Relaxed surfaces of AgSbTeO6 (P-31c)

Miller indices refer to the conventional cell with roughly a = 5.3 Å, c = 10.6 Å. A slab's termination, or an adsorbate's site, needn't be the most stable one. Unless it was free, the lattice is the bulk crystal's, which may come from another functional.

A (0001) slab (4 Ag, 24 O, 4 Sb and 4 Te atoms), relaxed in r2SCAN:
36
Lattice="5.2498 0 0 0 9.0929 0 0 0 24.8001" pbc="T T F"
Ag 0.008 9.089 7.664
O 2.059 0.028 8.662
O 4.208 1.741 8.685
O 1.641 2.77 8.692
O 4.616 4.586 8.726
O 1.578 6.285 8.7
O 4.261 7.321 8.693
Te 2.616 1.533 9.79
Sb 0.008 3.052 9.792
Te 0.008 6.045 9.79
Sb 2.616 7.556 9.808
O 3.275 0.04 10.853
O 1.006 1.672 10.873
O 3.588 2.806 10.881
O 0.663 4.586 10.905
O 3.658 6.248 10.891
O 0.938 7.381 10.881
Ag 5.225 0 12.407
Ag 2.65 4.547 12.393
O 4.287 1.74 13.919
O 1.619 2.874 13.927
O 4.599 4.506 13.947
O 1.687 6.259 13.919
O 4.217 7.392 13.91
O 1.962 9.054 13.895
Sb 2.617 1.495 15.009
Te 0.009 3.013 15.01
Sb 0.009 6.083 14.993
Te 2.617 7.595 15.011
O 0.983 1.776 16.108
O 3.667 2.805 16.115
O 0.566 4.518 16.138
O 3.613 6.318 16.107
O 1.047 7.355 16.1
O 3.259 9.054 16.074
Ag 2.617 4.551 17.137

A (0001) slab (2 Ag, 12 O, 2 Sb and 2 Te atoms), relaxed in r2SCAN with the first 6 atoms held:
18
Lattice="5.2498 0 0 -2.6249 4.5465 0 0 0 23.2872" pbc="T T F"
Te 2.625 1.515 9.8
Sb 0 3.031 9.8
O 3.27 0.037 10.887
O 1.022 1.696 10.887
O 3.583 2.813 10.887
Ag 0 0 12.4
Ag 0 0 7.721
O 2.073 0.026 8.63
O 4.191 1.783 8.63
O 1.61 2.738 8.63
O -0.974 1.754 13.605
O 1.593 2.826 13.605
O -0.619 4.513 13.605
Sb 2.625 1.515 14.769
Te 0 3.031 14.755
O 0.946 1.721 15.778
O -1.607 2.867 15.778
O 0.661 4.505 15.778
